Relaxed structures: P21/c SrBiO3(10-1) on F-43m AlSb(110)

1 cell of SrBiO3(10-1) on 2 of AlSb(110), with [010] along [001]; the film is strained by +2.8% and +0.7% in the plane and −1.5% along its normal. The learned potential PET-MAD placed the film on the substrate, for up to three pairs of terminations. DFT then relaxed up to 6 Å on each side of the interface, with the rest of the substrate held and the rest of the film rigid, and the same atoms of each slab alone.

The strained slab of P21/c SrBiO3(10-1) alone (16 Bi, 48 O and 16 Sr atoms), relaxed in r2SCAN+rVV10:
80
Lattice="0 6.1652 0 -8.7189 0 0 0 0 35.84" pbc="T T F"
O -8.603 5.425 6.873
O -4.385 5.173 7.01
Sr -2.111 0.309 7.436
O -2.22 2.997 7.355
Bi -8.702 3.502 7.56
Sr -6.476 0.334 7.692
Bi -4.261 3.335 7.863
O -6.365 2.961 7.989
O -4.098 1.359 8.636
O -0.427 1.19 9.029
O -0.257 4.186 9.573
O -4.007 4.044 9.757
O -6.599 5.879 10.041
Sr -2.06 2.685 10.527
Sr -6.526 3.328 10.648
Bi -8.683 6.122 10.597
Bi -4.323 6.105 10.635
O -2.037 0.141 11.179
O -8.171 1.689 11.746
O -4.769 1.896 11.795
O -8.26 4.962 12.304
O -4.868 4.816 12.44
O -2.29 3.305 12.942
Sr -6.54 0.293 13.43
Bi -8.704 3.053 13.518
Bi -4.348 3.052 13.518
Sr -2.156 5.81 13.607
O -6.409 2.805 14.093
O -3.826 1.289 14.601
O -0.43 1.141 14.731
O -3.938 4.201 15.245
O -0.485 4.379 15.354
O -6.648 5.873 15.859
Sr -2.185 2.721 16.348
Bi -8.709 6.134 16.441
Bi -4.351 6.135 16.44
Sr -6.506 3.38 16.53
O -2.049 0.238 17.025
O -8.216 1.724 17.529
O -4.769 1.896 17.64
O -8.26 4.962 18.15
O -4.868 4.816 18.286
O -2.29 3.305 18.788
Sr -6.54 0.293 19.276
Bi -8.704 3.053 19.364
Bi -4.348 3.052 19.364
Sr -2.156 5.81 19.453
O -6.409 2.805 19.939
O -3.826 1.289 20.447
O -0.43 1.141 20.576
O -3.938 4.201 21.091
O -0.485 4.379 21.2
O -6.648 5.873 21.705
Sr -2.185 2.721 22.194
Bi -8.709 6.134 22.287
Bi -4.351 6.135 22.286
Sr -6.506 3.38 22.376
O -2.049 0.238 22.871
O -8.216 1.724 23.375
O -4.769 1.896 23.486
O -8.26 4.962 23.996
O -4.868 4.816 24.132
O -2.304 3.219 24.648
Sr -6.532 0.273 25.135
Bi -4.379 3.042 25.221
Bi -0.022 3.026 25.176
Sr -2.302 5.776 25.323
O -6.465 2.819 25.733
O -0.258 0.932 26.014
O -4.14 1.098 26.213
O -3.9 4.214 26.836
O -0.394 4.429 27.253
O -6.695 5.958 27.785
Bi -0.058 0.238 27.927
Sr -6.548 3.382 28.122
Bi -4.392 0.345 28.228
O -2.14 0.36 28.311
Sr -2.241 3.022 28.32
O -8.547 2.055 28.814
O -4.539 2.25 28.954

The interface (22 Al, 16 Bi, 48 O, 22 Sb and 16 Sr atoms), relaxed in r2SCAN+rVV10:
124
Lattice="0 6.1652 0 -8.7189 0 0 0 0 60.48" pbc="T T F"
Sb -6.543 1.735 6.991
Sb -2.184 1.735 6.991
Al -4.366 0.486 7.801
Al -0.007 0.486 7.801
Al -6.537 3.056 9.319
Al -2.177 3.056 9.319
Sb -8.717 4.606 9.457
Sb -4.357 4.606 9.457
Al -4.36 0.02 11.617
Al -0.001 0.02 11.617
Sb -6.538 1.57 11.571
Sb -2.178 1.57 11.571
Al -6.539 3.083 13.774
Al -2.18 3.083 13.774
Sb -4.359 4.624 13.774
Sb 0 4.624 13.774
Al -4.359 0 15.954
Al 0 0 15.954
Sb -6.539 1.541 15.954
Sb -2.18 1.541 15.954
Al -6.539 3.083 18.133
Al -2.18 3.083 18.133
Sb -4.359 4.624 18.133
Sb 0 4.624 18.133
Al -4.359 0 20.313
Al 0 0 20.313
Sb -6.539 1.541 20.313
Sb -2.18 1.541 20.313
Al -6.539 3.083 22.493
Al -2.18 3.083 22.493
Sb -4.359 4.624 22.493
Sb 0 4.624 22.493
Al -8.712 0.006 24.657
Al -4.376 0.008 24.665
Sb -6.54 1.54 24.658
Sb -2.187 1.539 24.685
Al -2.213 3.204 26.792
Sb -8.66 4.576 26.782
Sb -4.425 4.648 26.847
Al -6.518 2.986 26.892
Sb -2.211 1.439 28.779
Al -8.663 0.023 28.865
Al -4.464 6.068 29.107
Sb -6.531 1.646 29.17
O -0.196 5.514 30.444
O -1.993 2.214 30.642
O -4.344 5.374 30.686
Bi -1.687 4.328 31.578
Bi -6.453 4.447 31.558
Sr -8.69 1.305 31.964
Sr -4.082 1.411 32
O -8.534 3.764 32.453
O -6.324 0.058 32.789
O -5.565 3.224 33.035
O -2.212 6.135 33.02
O -2.413 2.909 33.55
O -8.622 1.389 34.414
Sr -4.075 4.502 34.555
Bi -6.406 1.174 34.702
Bi -2.017 1.202 34.738
Sr -8.634 3.962 34.867
O -4.076 0.909 35.187
O -1.568 5.607 35.829
O -6.856 5.514 35.896
O -1.628 2.449 36.406
O -6.954 2.594 36.541
O -4.377 4.106 37.043
Sr -8.627 0.952 37.531
Bi -6.434 4.358 37.619
Bi -2.072 4.357 37.62
Sr -4.242 1.601 37.709
O -8.495 4.606 38.194
O -5.912 6.122 38.702
O -2.516 0.105 38.832
O -6.025 3.21 39.347
O -2.571 3.031 39.455
O -0.015 1.537 39.96
Sr -4.272 4.69 40.449
Bi -6.437 1.276 40.542
Bi -2.076 1.277 40.542
Sr -8.593 4.031 40.632
O -4.135 1.008 41.127
O -1.583 5.687 41.63
O -6.856 5.514 41.742
O -1.628 2.449 42.251
O -6.954 2.594 42.387
O -4.377 4.106 42.889
Sr -8.627 0.952 43.377
Bi -6.434 4.358 43.465
Bi -2.072 4.357 43.465
Sr -4.242 1.601 43.554
O -8.495 4.606 44.04
O -5.912 6.122 44.548
O -2.516 0.105 44.678
O -6.025 3.21 45.193
O -2.571 3.031 45.301
O -0.015 1.537 45.806
Sr -4.272 4.69 46.295
Bi -6.437 1.276 46.387
Bi -2.076 1.277 46.388
Sr -8.593 4.031 46.477
O -4.135 1.008 46.973
O -1.583 5.687 47.476
O -6.856 5.514 47.588
O -1.628 2.449 48.097
O -6.954 2.594 48.233
O -4.369 4.174 48.747
Sr -8.588 0.963 49.24
Bi -6.429 4.352 49.283
Bi -2.047 4.44 49.344
Sr -4.291 1.57 49.428
O -8.517 4.527 49.848
O -6.222 0.143 50.205
O -2.193 0.391 50.263
O -5.986 3.144 50.898
O -8.463 1.378 51.685
O -2.325 3.136 51.806
O -4.305 0.702 52.186
Bi -6.44 0.955 52.207
Bi -2.125 1.102 52.226
Sr -8.304 3.775 52.254
Sr -4.683 4.072 52.697
O -6.71 5.354 53.105
O -6.422 2.511 53.486

The strained slab of P21/c SrBiO3(10-1) alone (16 Bi, 48 O and 16 Sr atoms), relaxed in r2SCAN+rVV10:
80
Lattice="0 6.1652 0 -8.7189 0 0 0 0 36" pbc="T T F"
O -1.982 5.448 6.507
O -2.011 2.143 6.962
Sr -3.88 0.592 7.321
Sr -0.256 0.617 7.79
Bi -2.1 3.937 7.83
Bi -6.472 4.138 7.804
O -4.22 4.267 7.927
O -6.383 0.024 8.143
O -0.047 4.316 8.34
O -2.425 6.147 9.163
O -2.331 3.184 9.822
O -6.324 3.423 9.755
O -8.704 1.413 10.194
Sr -4.256 4.638 10.601
Bi -6.507 1.342 10.691
Bi -2.085 1.229 10.762
Sr -8.674 4.026 10.812
O -4.139 1.052 11.265
O -6.863 5.476 11.903
O -1.554 5.697 11.914
O -1.635 2.41 12.413
O -6.961 2.556 12.548
O -4.383 4.067 13.05
Sr -8.634 0.914 13.539
Bi -6.441 4.32 13.626
Bi -2.079 4.319 13.627
Sr -4.249 1.562 13.716
O -8.502 4.567 14.202
O -5.919 6.083 14.709
O -2.523 0.066 14.839
O -6.032 3.171 15.354
O -2.578 2.993 15.462
O -0.022 1.499 15.967
Bi -6.444 1.237 16.549
Bi -2.083 1.238 16.55
Sr -4.279 4.651 16.456
Sr -8.6 3.992 16.639
O -4.142 0.969 17.134
O -1.59 5.648 17.637
O -6.863 5.476 17.749
O -1.635 2.41 18.259
O -6.961 2.556 18.394
O -4.383 4.067 18.896
Sr -8.634 0.914 19.384
Bi -6.441 4.32 19.472
Bi -2.079 4.319 19.472
Sr -4.249 1.562 19.562
O -8.502 4.567 20.047
O -5.919 6.083 20.555
O -2.523 0.066 20.685
O -6.032 3.171 21.2
O -2.578 2.993 21.308
O -0.022 1.499 21.813
Sr -4.279 4.651 22.302
Bi -6.444 1.237 22.395
Bi -2.083 1.238 22.395
Sr -8.6 3.992 22.485
O -4.142 0.969 22.98
O -1.59 5.648 23.483
O -6.863 5.476 23.595
O -1.635 2.41 24.104
O -6.961 2.556 24.24
O -4.376 4.135 24.754
Sr -8.595 0.924 25.247
Bi -6.436 4.313 25.29
Sr -4.298 1.532 25.435
Bi -2.054 4.402 25.351
O -8.524 4.488 25.855
O -6.229 0.105 26.212
O -2.2 0.352 26.27
O -5.993 3.105 26.905
O -8.47 1.339 27.692
O -2.332 3.098 27.813
O -4.312 0.663 28.193
Bi -6.447 0.917 28.214
Bi -2.132 1.063 28.233
Sr -8.311 3.737 28.261
Sr -4.69 4.034 28.704
O -6.716 5.316 29.112
O -6.429 2.473 29.493
